Relaxed point defects in Sr2Zr7O16 (R-3)

Each is one defect in a periodic cell, named by the atoms that it adds and removes. Nearby atoms may have rearranged, and its site needn't be the most stable one. Unless it was free, the lattice is the bulk crystal's, which may come from another functional.

One interstitial Fe atom (FeO48Sr6Zr21, charge +4, atomic moments summing to 1.9 μB), loosely relaxed in r2SCAN:
76
Lattice="-3.2086 -1.8525 -8.9444 9.6257 -5.5574 0 0 -11.1148 0" pbc="T T T"
Sr 6.399 -14.785 -8.914
Zr -0.012 -7.405 -8.941
O 4.065 -14.511 -7.852
O 1.441 -12.94 -7.859
O 4.109 -11.436 -7.865
O 0.883 -8.957 -7.809
O -1.785 -7.397 -7.813
O 0.899 -5.871 -7.814
O -2.413 -11.677 -7.623
O 4.871 -7.387 -7.638
O -2.486 -3.212 -7.649
Fe 6.399 -7.421 -6.577
O -0.013 -11.11 -6.379
O 6.428 -11.112 -6.401
O 3.227 -9.243 -6.358
O 3.203 -5.567 -6.388
O -0.023 -3.69 -6.374
O 6.417 -14.856 -6.344
Zr 4.339 -14.976 -5.919
Zr 0.907 -12.954 -5.929
Zr 7.241 -12.965 -5.877
Zr 4.387 -10.966 -5.945
Zr 1.184 -9.459 -5.875
Zr 1.187 -5.351 -5.873
Zr -1.94 -4.108 -5.759
Zr -1.894 -10.762 -5.721
Zr 3.829 -7.373 -5.731
O 5.584 -8.748 -5.424
O 5.679 -6.038 -5.415
O -1.644 -1.916 -5.401
O 2.253 -14.5 -5.323
O 5.012 -13.024 -5.333
O 2.364 -11.374 -5.332
O -0.942 -8.899 -5.261
O 1.756 -7.474 -5.256
O -0.826 -5.855 -5.274
O 0.78 -12.723 -3.755
O 4.617 -10.985 -3.772
O 4.22 -4.067 -3.752
O 7.843 -16.578 -3.668
O 7.266 -12.721 -3.681
O 0.961 -9.586 -3.66
O 7.393 -9.612 -3.698
O 4.024 -7.159 -3.672
O 1.384 -5.489 -3.666
Zr 2.403 -11.116 -3.177
Zr 8.434 -14.547 -3.088
Zr 5.229 -13.179 -3.128
Zr 5.234 -9.061 -3.078
Zr 8.413 -7.632 -3.143
Zr -0.799 -5.582 -3.054
Zr 5.563 -5.565 -3.051
Zr 2.017 -3.51 -3.102
Zr 1.988 -7.626 -3.025
O 3.206 -12.963 -2.678
O 6.421 -14.82 -2.56
O 3.211 -9.277 -2.562
O 6.422 -7.413 -2.632
O -0.011 -3.689 -2.568
O -0.005 -7.415 -2.534
O 5.489 -12.636 -1.18
O 1.803 -11.165 -1.163
O 5.543 -9.533 -1.165
O 8.677 -7.113 -1.169
O 2.35 -3.992 -1.154
O 8.734 -15.084 -1.105
O 8.224 -11.133 -1.126
O 2.289 -7.114 -1.098
O 5.009 -5.591 -1.139
Zr 0.001 -11.127 -0.314
Zr 6.418 -11.123 -0.067
Sr 6.382 -14.783 -0.028
Sr 3.255 -12.971 -0.04
Sr 3.247 -9.263 -0.024
Sr 6.392 -7.439 -0.007
Sr -0.008 -3.736 -0.038

One interstitial Fe atom (FeO48Sr6Zr21, atomic moments summing to 2 μB), loosely relaxed in r2SCAN:
76
Lattice="-3.2086 -1.8525 -8.9444 9.6257 -5.5574 0 0 -11.1148 0" pbc="T T T"
Zr 6.403 -18.511 -8.94
Sr 6.415 -14.806 -8.942
O 1.334 -12.953 -7.901
O 4.181 -11.389 -7.874
O 4.069 -14.522 -7.827
O -2.298 -11.428 -7.81
O 0.789 -8.868 -7.789
O -1.806 -7.366 -7.829
O 4.622 -7.372 -7.814
O 0.916 -5.857 -7.826
O -2.362 -3.387 -7.81
Fe 2.382 -11.52 -7.119
O 6.41 -14.816 -6.396
O 6.451 -11.105 -6.358
O 3.187 -9.286 -6.412
O 3.212 -5.552 -6.364
O -0.025 -3.72 -6.399
O 0.016 -11.118 -6.343
Zr 4.388 -15.033 -5.872
Zr 7.251 -12.954 -5.87
Zr -2.01 -10.914 -5.858
Zr 1.124 -9.4 -5.862
Zr 4.028 -7.412 -5.865
Zr 1.2 -5.349 -5.87
Zr -2.034 -3.903 -5.864
Zr 0.802 -13 -5.81
Zr 4.463 -10.917 -5.8
O 2.221 -14.512 -5.283
O 5.029 -13.025 -5.286
O -0.987 -8.942 -5.281
O 5.436 -8.932 -5.27
O 1.83 -7.455 -5.281
O -0.829 -5.822 -5.281
O 5.569 -5.793 -5.283
O -1.428 -1.917 -5.272
O 2.363 -11.303 -5.175
O 7.812 -16.592 -3.672
O 7.262 -12.728 -3.674
O 7.387 -9.574 -3.675
O 4.047 -7.156 -3.676
O 1.391 -5.473 -3.671
O 4.173 -4.008 -3.685
O 0.825 -12.734 -3.638
O 4.657 -11.039 -3.622
O 0.959 -9.545 -3.65
Zr 8.44 -14.6 -3.078
Zr 5.213 -13.174 -3.102
Zr 2.369 -11.097 -3.066
Zr 5.241 -9.04 -3.074
Zr 2.009 -7.595 -3.089
Zr 8.416 -7.612 -3.081
Zr -0.82 -5.567 -3.113
Zr 5.576 -5.56 -3.105
Zr 2.013 -3.48 -3.08
O 6.411 -14.824 -2.565
O 3.202 -12.951 -2.605
O 3.211 -9.247 -2.551
O -0.001 -7.401 -2.597
O 6.41 -7.394 -2.588
O -0.013 -3.708 -2.552
O 8.216 -11.166 -1.159
O 4.959 -5.569 -1.155
O 8.746 -15.096 -1.125
O 5.498 -12.685 -1.149
O 1.759 -11.123 -1.127
O 5.561 -9.546 -1.131
O 2.281 -7.056 -1.148
O 8.699 -7.064 -1.137
O 2.319 -3.954 -1.132
Zr 6.445 -11.165 -0.093
Sr 3.187 -12.947 -0.004
Sr 3.153 -9.209 -0.028
Sr 9.618 -9.24 -0.012
Sr 6.405 -7.34 -0.024
Zr 3.186 -5.517 -0.016
Sr 6.403 -3.704 -0.015

One interstitial Fe atom (FeO48Sr6Zr21, charge -2), loosely relaxed in r2SCAN:
76
Lattice="-3.2086 -1.8525 -8.9444 9.6257 -5.5574 0 0 -11.1148 0" pbc="T T T"
Sr 3.207 -9.287 -8.915
Zr 6.353 -7.408 -8.858
Sr 3.19 -5.58 -8.912
O 4.166 -11.473 -7.957
O 4.058 -14.541 -7.815
O 1.442 -12.936 -7.826
O -2.327 -11.444 -7.773
O 0.92 -8.958 -7.821
O -1.762 -7.374 -7.823
O 4.589 -7.426 -7.798
O 0.902 -5.866 -7.835
O -2.346 -3.444 -7.835
O 6.429 -14.81 -6.44
O -0.003 -11.094 -6.373
O 6.43 -11.101 -6.37
O 3.297 -9.356 -6.351
O 0.005 -3.684 -6.424
O 3.209 -5.607 -6.327
Zr 4.423 -11.186 -5.953
Zr 4.389 -15.093 -5.872
Zr 7.278 -12.963 -5.869
Zr 0.833 -12.94 -5.88
Zr 1.194 -5.357 -5.887
Zr -2.021 -3.869 -5.876
Zr -2.001 -10.886 -5.835
Zr 1.163 -9.422 -5.776
Zr 4.095 -7.471 -5.729
O 2.25 -14.498 -5.301
O 5.049 -13.113 -5.309
O 2.354 -11.443 -5.257
O -1.006 -8.936 -5.278
O 5.781 -8.564 -5.316
O 1.596 -7.412 -5.329
O -0.851 -5.782 -5.28
O 5.574 -5.73 -5.262
O -1.316 -1.897 -5.263
Fe 3.305 -9.756 -4.454
O 4.905 -11.048 -3.771
O 7.754 -16.583 -3.658
O 0.797 -12.812 -3.662
O 7.27 -12.733 -3.678
O 7.447 -9.56 -3.653
O 1.386 -5.453 -3.689
O 4.177 -3.971 -3.667
O 0.664 -9.766 -3.574
O 4.005 -6.912 -3.577
Zr 5.307 -9.063 -3.182
Zr 2.083 -7.653 -3.199
Zr 5.205 -13.125 -3.089
Zr 8.395 -7.646 -3.08
Zr -0.78 -5.585 -3.111
Zr 5.58 -5.541 -3.063
Zr 2.048 -3.509 -3.1
Zr 8.399 -14.588 -3.04
Zr 2.029 -11.187 -2.982
O 3.189 -12.906 -2.623
O 3.176 -9.38 -2.568
O 0.045 -7.425 -2.622
O 6.417 -7.387 -2.556
O 6.379 -14.785 -2.513
O 0.01 -3.726 -2.505
O 8.2 -11.214 -1.17
O 2.382 -4.005 -1.158
O 8.716 -15.094 -1.075
O 5.467 -12.664 -1.129
O 5.533 -9.584 -1.149
O 2.329 -7.123 -1.135
O 8.731 -7.071 -1.146
O 5.024 -5.571 -1.095
O 1.753 -11.142 -0.977
Zr 6.405 -11.122 -0.073
Sr 3.221 -9.264 -0.03
Sr 0.027 -7.418 -0.017
Zr 3.236 -5.616 -0.018
Sr 0.034 -3.713 -0.029
Sr 3.207 -1.858 -0.001

One interstitial Fe atom (FeO48Sr6Zr21, charge -1, atomic moments summing to 1.1 μB), loosely relaxed in r2SCAN:
76
Lattice="-3.2086 -1.8525 -8.9444 9.6257 -5.5574 0 0 -11.1148 0" pbc="T T T"
O 1.342 -12.97 -7.908
O 4.179 -11.415 -7.865
O 4.068 -14.528 -7.834
O -2.311 -11.422 -7.817
O 0.807 -8.894 -7.813
O -1.804 -7.371 -7.829
O 4.63 -7.346 -7.823
O 0.915 -5.865 -7.826
O -2.364 -3.387 -7.818
Fe 2.436 -11.641 -7.051
O 6.401 -14.805 -6.411
O 6.461 -11.105 -6.362
O 3.242 -9.235 -6.424
O 3.202 -5.542 -6.368
O -0.028 -3.73 -6.401
O -0.049 -11.129 -6.32
Zr 4.377 -15.014 -5.885
Zr 7.255 -12.955 -5.863
Zr -2.028 -10.904 -5.856
Zr 1.171 -9.468 -5.883
Zr 4.029 -7.396 -5.868
Zr 1.192 -5.361 -5.863
Zr -2.033 -3.898 -5.865
Zr 0.8 -12.993 -5.808
Zr 4.467 -10.904 -5.796
O 2.212 -14.524 -5.267
O 5.04 -13.024 -5.279
O -1 -8.945 -5.277
O 5.466 -8.898 -5.272
O 1.834 -7.467 -5.282
O -0.827 -5.834 -5.278
O 5.551 -5.77 -5.278
O -1.473 -1.922 -5.264
O 2.366 -11.262 -5.171
O 7.804 -16.59 -3.67
O 7.262 -12.723 -3.666
O 7.394 -9.574 -3.675
O 4.043 -7.146 -3.675
O 1.389 -5.476 -3.664
O 4.166 -4.002 -3.674
O 0.823 -12.719 -3.628
O 4.662 -11.034 -3.615
O 0.946 -9.549 -3.641
Zr 8.442 -14.596 -3.094
Zr 5.21 -13.17 -3.093
Zr 2.366 -11.084 -3.072
Zr 5.235 -9.026 -3.1
Zr 2 -7.605 -3.104
Zr 8.414 -7.607 -3.088
Zr -0.823 -5.563 -3.102
Zr 5.574 -5.552 -3.103
Zr 2.013 -3.473 -3.081
O 6.411 -14.822 -2.568
O 3.194 -12.945 -2.605
O -0.002 -7.402 -2.595
O 6.408 -7.387 -2.593
O -0.011 -3.7 -2.554
O 3.21 -9.238 -2.543
O 5.481 -12.703 -1.15
O 8.241 -11.158 -1.159
O 5.579 -9.549 -1.187
O 2.279 -7.057 -1.152
O 4.964 -5.568 -1.151
O 8.748 -15.098 -1.137
O 1.768 -11.116 -1.122
O 8.692 -7.067 -1.135
O 2.322 -3.962 -1.131
Zr 6.421 -11.129 -0.105
Zr 9.613 -16.653 -0.002
Sr 6.41 -14.813 -0.017
Sr 9.617 -12.96 -0.002
Sr 3.183 -12.949 -0.002
Sr 3.177 -9.215 -0.003
Sr 9.619 -9.239 -0.01
Sr 6.397 -7.365 -0.004
Zr 3.189 -5.534 -0.011

One interstitial Fe atom (FeO48Sr6Zr21, charge +1, atomic moments summing to 2.9 μB), loosely relaxed in r2SCAN:
76
Lattice="-3.2086 -1.8525 -8.9444 9.6257 -5.5574 0 0 -11.1148 0" pbc="T T T"
Sr 6.405 -14.816 -8.924
Zr -0.013 -7.408 -8.942
Sr -0.005 -3.71 -8.943
O 4.057 -14.524 -7.813
O 1.419 -12.939 -7.821
O -2.314 -11.469 -7.771
O 4.109 -11.438 -7.82
O 0.85 -8.969 -7.811
O -1.787 -7.376 -7.81
O 4.654 -7.383 -7.798
O 0.904 -5.882 -7.808
O -2.361 -3.388 -7.784
Fe 6.343 -7.421 -6.602
O 6.409 -14.798 -6.392
O 6.405 -11.133 -6.373
O 3.181 -9.262 -6.388
O 3.19 -5.557 -6.351
O -0.003 -3.712 -6.362
O -0.003 -11.112 -6.343
Zr 4.366 -15.015 -5.866
Zr 0.849 -12.959 -5.879
Zr 7.236 -12.954 -5.861
Zr 4.386 -10.928 -5.877
Zr 1.169 -9.463 -5.862
Zr 1.19 -5.368 -5.855
Zr -1.956 -10.783 -5.812
Zr 3.923 -7.404 -5.817
Zr -1.976 -4.052 -5.823
O 2.242 -14.497 -5.286
O 5.006 -13.037 -5.277
O 2.361 -11.372 -5.293
O -0.965 -8.911 -5.275
O 5.44 -8.949 -5.285
O 1.739 -7.484 -5.261
O -0.842 -5.845 -5.273
O 5.593 -5.803 -5.284
O -1.513 -1.931 -5.325
O 7.828 -16.581 -3.68
O 0.81 -12.73 -3.704
O 7.249 -12.721 -3.664
O 4.587 -11.037 -3.685
O 0.959 -9.586 -3.663
O 7.392 -9.604 -3.685
O 4.017 -7.157 -3.674
O 1.381 -5.484 -3.663
O 4.173 -4.03 -3.677
Zr 8.427 -14.579 -3.083
Zr 5.207 -13.173 -3.089
Zr 2.385 -11.124 -3.12
Zr 5.218 -9.06 -3.082
Zr 1.99 -7.617 -3.063
Zr 8.408 -7.627 -3.122
Zr -0.828 -5.573 -3.064
Zr 5.568 -5.561 -3.079
Zr 2.015 -3.499 -3.088
O 6.406 -14.822 -2.555
O 3.193 -12.97 -2.611
O 3.201 -9.263 -2.556
O -0.01 -7.408 -2.57
O 6.402 -7.414 -2.63
O -0.013 -3.702 -2.556
O 1.807 -11.149 -1.157
O 8.674 -7.105 -1.171
O 8.736 -15.078 -1.138
O 5.486 -12.641 -1.138
O 8.198 -11.143 -1.124
O 5.549 -9.555 -1.141
O 2.276 -7.092 -1.121
O 4.981 -5.596 -1.134
O 2.335 -4 -1.138
Zr -0.002 -11.118 -0.177
Zr 6.409 -11.12 -0.014
Sr 3.202 -9.264 -0.005
Sr 9.615 -9.259 -0.015
Sr 6.403 -7.413 -0.004
Sr 6.403 -3.705 -0.005

One interstitial Fe atom (FeO48Sr6Zr21, charge +3, atomic moments summing to 4.8 μB), loosely relaxed in r2SCAN:
76
Lattice="-3.2086 -1.8525 -8.9444 9.6257 -5.5574 0 0 -11.1148 0" pbc="T T T"
Sr 6.394 -14.808 -8.903
Sr 3.185 -9.271 -8.941
Zr -0.015 -7.406 -8.932
O 4.054 -14.517 -7.824
O 1.424 -12.939 -7.831
O 4.106 -11.431 -7.838
O 0.865 -8.964 -7.805
O -1.799 -7.388 -7.807
O 0.903 -5.885 -7.804
O -2.384 -11.596 -7.69
O 4.778 -7.382 -7.693
O -2.447 -3.264 -7.701
Fe 6.364 -7.415 -6.592
O 6.407 -14.834 -6.352
O -0.015 -11.109 -6.363
O 6.413 -11.112 -6.383
O 3.196 -9.25 -6.362
O 3.192 -5.563 -6.361
O -0.019 -3.712 -6.389
Zr 4.345 -14.991 -5.889
Zr 0.858 -12.963 -5.898
Zr 7.227 -12.958 -5.871
Zr 4.383 -10.944 -5.912
Zr 1.168 -9.466 -5.867
Zr 1.18 -5.354 -5.859
Zr -1.942 -4.103 -5.769
Zr -1.912 -10.754 -5.749
Zr 3.805 -7.385 -5.73
O 2.229 -14.504 -5.297
O 5.003 -13.027 -5.308
O 2.353 -11.371 -5.313
O -0.955 -8.897 -5.264
O 5.507 -8.818 -5.345
O -0.836 -5.851 -5.266
O 5.637 -5.947 -5.336
O -1.527 -1.935 -5.337
O 1.742 -7.478 -5.249
O 7.828 -16.573 -3.676
O 0.8 -12.722 -3.716
O 7.254 -12.722 -3.673
O 4.599 -11.009 -3.732
O 0.952 -9.586 -3.656
O 7.389 -9.614 -3.692
O 4.003 -7.158 -3.663
O 1.374 -5.491 -3.653
O 4.193 -4.047 -3.715
Zr 2.4 -11.126 -3.165
Zr 8.42 -14.55 -3.094
Zr 5.215 -13.173 -3.102
Zr 5.22 -9.063 -3.072
Zr 8.406 -7.638 -3.14
Zr 5.56 -5.56 -3.059
Zr 2.015 -3.507 -3.087
Zr 1.974 -7.625 -3.018
Zr -0.818 -5.58 -3.042
O 6.409 -14.821 -2.552
O 3.2 -12.966 -2.639
O 3.202 -9.273 -2.556
O 6.41 -7.414 -2.637
O -0.019 -3.693 -2.559
O -0.019 -7.414 -2.534
O 5.485 -12.639 -1.153
O 1.806 -11.159 -1.166
O 8.668 -7.105 -1.168
O 8.726 -15.082 -1.125
O 8.211 -11.134 -1.111
O 5.542 -9.54 -1.146
O 2.273 -7.112 -1.093
O 4.986 -5.599 -1.137
O 2.338 -3.997 -1.138
Zr 0.003 -11.12 -0.338
Sr 3.224 -12.974 -0.015
Zr 6.406 -11.119 -0.03
Sr 3.215 -9.266 -0.005
Sr 9.615 -9.269 -0.02
Sr 6.391 -3.696 -0.005
